Relaxed structures from a DFT study of one Pb atom on free-standing graphene with a six-atom hole (one ring) whose 6 rim atoms each carry one H

They can include metastable forms and reference structures, such as a clean host or a free molecule. Learned potentials proposed many of the starting structures, and made any amorphous part.

A slab (C66H6Pb), relaxed in r2SCAN+rVV10:
73
Lattice="14.7285 0 0 -7.3642 12.7552 0 0 0 14" pbc="T T F"
H 1.625 0.974 5.678
H -5.741 11.781 5.681
C 2.445 1.417 6.227
C -4.918 11.337 6.225
C 3.696 0.715 6.262
C -3.668 12.041 6.262
C 6.14 0.709 6.414
C 4.92 1.426 6.367
C 2.446 2.842 6.375
C 4.906 2.833 6.416
C 3.663 3.54 6.444
C 1.215 3.56 6.437
C -3.701 9.215 6.445
C 8.579 9.195 6.437
C -4.916 9.914 6.375
C -2.457 9.922 6.417
C -2.444 11.329 6.367
C -1.224 12.046 6.414
C 8.582 0.707 6.528
C 7.361 1.417 6.479
H 0.011 1.81 6.482
C 7.356 2.835 6.493
C -0.007 2.888 6.479
C -1.22 3.55 6.537
C 6.129 3.541 6.472
C 8.58 3.544 6.528
C -1.235 4.969 6.528
C 1.219 4.975 6.487
C 3.668 4.963 6.499
C 6.129 4.958 6.506
C 8.581 4.954 6.524
C 11.034 4.962 6.542
C -2.465 5.675 6.535
C -0.009 5.676 6.514
C 2.448 5.677 6.504
C 4.897 5.669 6.516
C 7.352 5.66 6.518
C 9.812 5.663 6.527
C -2.468 7.087 6.516
C -0.012 7.096 6.518
C 2.448 7.093 6.527
C 4.899 7.081 6.535
C 7.355 7.08 6.514
C 9.812 7.079 6.505
C -3.696 7.792 6.5
C -1.234 7.798 6.506
C 1.218 7.802 6.524
C 3.671 7.794 6.542
C 6.13 7.787 6.528
C 8.584 7.78 6.488
C -1.235 9.214 6.472
C 1.216 9.212 6.528
C 6.144 9.206 6.537
C -0.007 9.921 6.493
C 7.358 9.867 6.479
H 7.376 10.945 6.482
C -0.003 11.339 6.479
C 1.218 12.049 6.528
C 11.035 0.721 6.621
C 9.807 1.42 6.571
C 12.219 1.448 6.636
C 9.809 2.835 6.558
C 12.253 2.829 6.586
C 11.032 3.545 6.564
C 3.669 9.211 6.564
C 2.446 9.921 6.558
C 4.89 9.927 6.585
C 2.444 11.336 6.571
C 4.855 11.309 6.636
C 3.672 12.035 6.62
H 13.152 0.913 6.682
H 5.789 11.844 6.681
Pb 2.349 0.001 8.322

A slab (C66H6Pb), relaxed in r2SCAN+rVV10:
73
Lattice="14.7285 0 0 -7.3642 12.7552 0 0 0 14" pbc="T T F"
H 13.131 0.975 5.688
H 5.765 11.783 5.677
C 12.308 1.418 6.231
C 4.944 11.339 6.224
C 11.057 0.715 6.263
C 3.693 12.041 6.259
C 8.613 0.709 6.401
C 9.833 1.427 6.363
C 9.846 2.833 6.412
C 12.305 2.842 6.378
C 11.09 3.541 6.442
C -1.19 3.561 6.436
C 3.726 9.215 6.432
C 6.174 9.195 6.423
C 2.483 9.922 6.403
C 4.942 9.914 6.366
C 2.469 11.329 6.357
C 1.249 12.047 6.399
C 6.17 0.707 6.5
C 4.945 1.419 6.539
C 7.392 1.417 6.46
H 0.011 1.811 6.49
C 4.942 2.834 6.531
C 7.396 2.834 6.475
C 0.03 2.889 6.477
C 1.245 3.55 6.522
C 3.72 3.545 6.54
C 6.172 3.543 6.507
C 8.623 3.541 6.461
C -1.195 4.976 6.478
C 1.258 4.969 6.511
C 3.718 4.962 6.522
C 6.171 4.954 6.505
C 8.623 4.958 6.492
C 11.084 4.964 6.491
C -2.424 5.677 6.492
C 0.034 5.676 6.499
C 2.49 5.675 6.515
C 4.941 5.663 6.508
C 7.4 5.659 6.501
C 9.856 5.669 6.501
C -2.424 7.093 6.506
C 0.036 7.096 6.499
C 2.492 7.087 6.498
C 4.94 7.078 6.488
C 7.398 7.08 6.495
C 9.854 7.081 6.513
C -3.646 7.794 6.517
C -1.192 7.801 6.502
C 1.259 7.798 6.487
C 3.721 7.792 6.483
C 6.169 7.78 6.471
C 8.623 7.786 6.505
C -3.644 9.21 6.532
C -1.191 9.212 6.5
C 1.26 9.214 6.453
C 8.609 9.206 6.511
C -2.421 9.921 6.525
C 0.032 9.921 6.469
C 7.396 9.867 6.46
H 7.377 10.945 6.466
C -2.419 11.336 6.534
C 0.028 11.339 6.456
C -1.194 12.048 6.498
C 3.717 0.72 6.579
H 1.6 0.911 6.631
C 2.534 1.447 6.596
C 2.499 2.829 6.559
C -4.865 9.927 6.55
C -4.83 11.308 6.591
H -5.764 11.844 6.63
C -3.647 12.035 6.577
Pb 5.038 12.748 8.323

A slab (C66H6), relaxed in r2SCAN+rVV10:
72
Lattice="14.7285 0 0 -7.3642 12.7552 0 0 0 14" pbc="T T F"
C 8.579 0.708 6.947
C 11.035 0.722 6.94
H 13.149 0.909 6.944
C 9.806 1.422 6.945
C 12.217 1.447 6.948
C 2.442 11.334 6.944
C 4.852 11.309 6.948
H 5.784 11.847 6.945
C 1.215 12.048 6.947
C 3.671 12.033 6.94
C 3.68 0.723 7.019
C 6.136 0.708 6.975
C 2.499 1.447 7.035
C 4.909 1.422 6.994
C 7.358 1.415 6.96
H -0.007 1.817 7.005
C 2.462 2.832 7.017
C 4.905 2.836 6.99
C 7.358 2.838 6.965
C 9.81 2.836 6.954
C 12.253 2.832 6.964
C -0.007 2.893 7
C 3.683 3.547 7
C 6.135 3.546 6.977
C 8.58 3.546 6.962
C 11.033 3.546 6.963
C -1.224 3.554 6.982
C 1.211 3.554 7.008
C -1.233 4.968 6.982
C 1.22 4.968 6.995
C 3.678 4.966 6.99
C 6.134 4.959 6.979
C 8.582 4.959 6.973
C 11.038 4.966 6.974
C -2.465 5.674 6.978
C -0.007 5.671 6.986
C 2.452 5.674 6.99
C 4.901 5.67 6.983
C 7.358 5.663 6.979
C 9.814 5.67 6.978
C -2.463 7.085 6.982
C -0.007 7.092 6.978
C 2.45 7.085 6.978
C 4.9 7.082 6.98
C 7.358 7.084 6.987
C 9.816 7.082 6.99
C -3.687 7.79 6.99
C -1.231 7.797 6.978
C 1.217 7.797 6.973
C 3.673 7.79 6.974
C 6.131 7.787 6.984
C 8.584 7.788 6.996
C -3.682 9.209 6.999
C -1.229 9.209 6.976
C 1.216 9.209 6.961
C 3.668 9.209 6.963
C 6.14 9.202 6.983
C 8.575 9.201 7.009
C -4.902 9.924 7.018
C -2.46 9.92 6.99
C -0.007 9.917 6.964
C 2.446 9.92 6.954
C 4.889 9.924 6.965
C 7.357 9.863 7.001
H 7.357 10.939 7.006
C -4.866 11.309 7.036
C -2.455 11.334 6.993
C -0.007 11.34 6.959
C -3.684 12.033 7.019
C -1.228 12.048 6.974
H 1.567 0.909 7.058
H -5.797 11.847 7.06
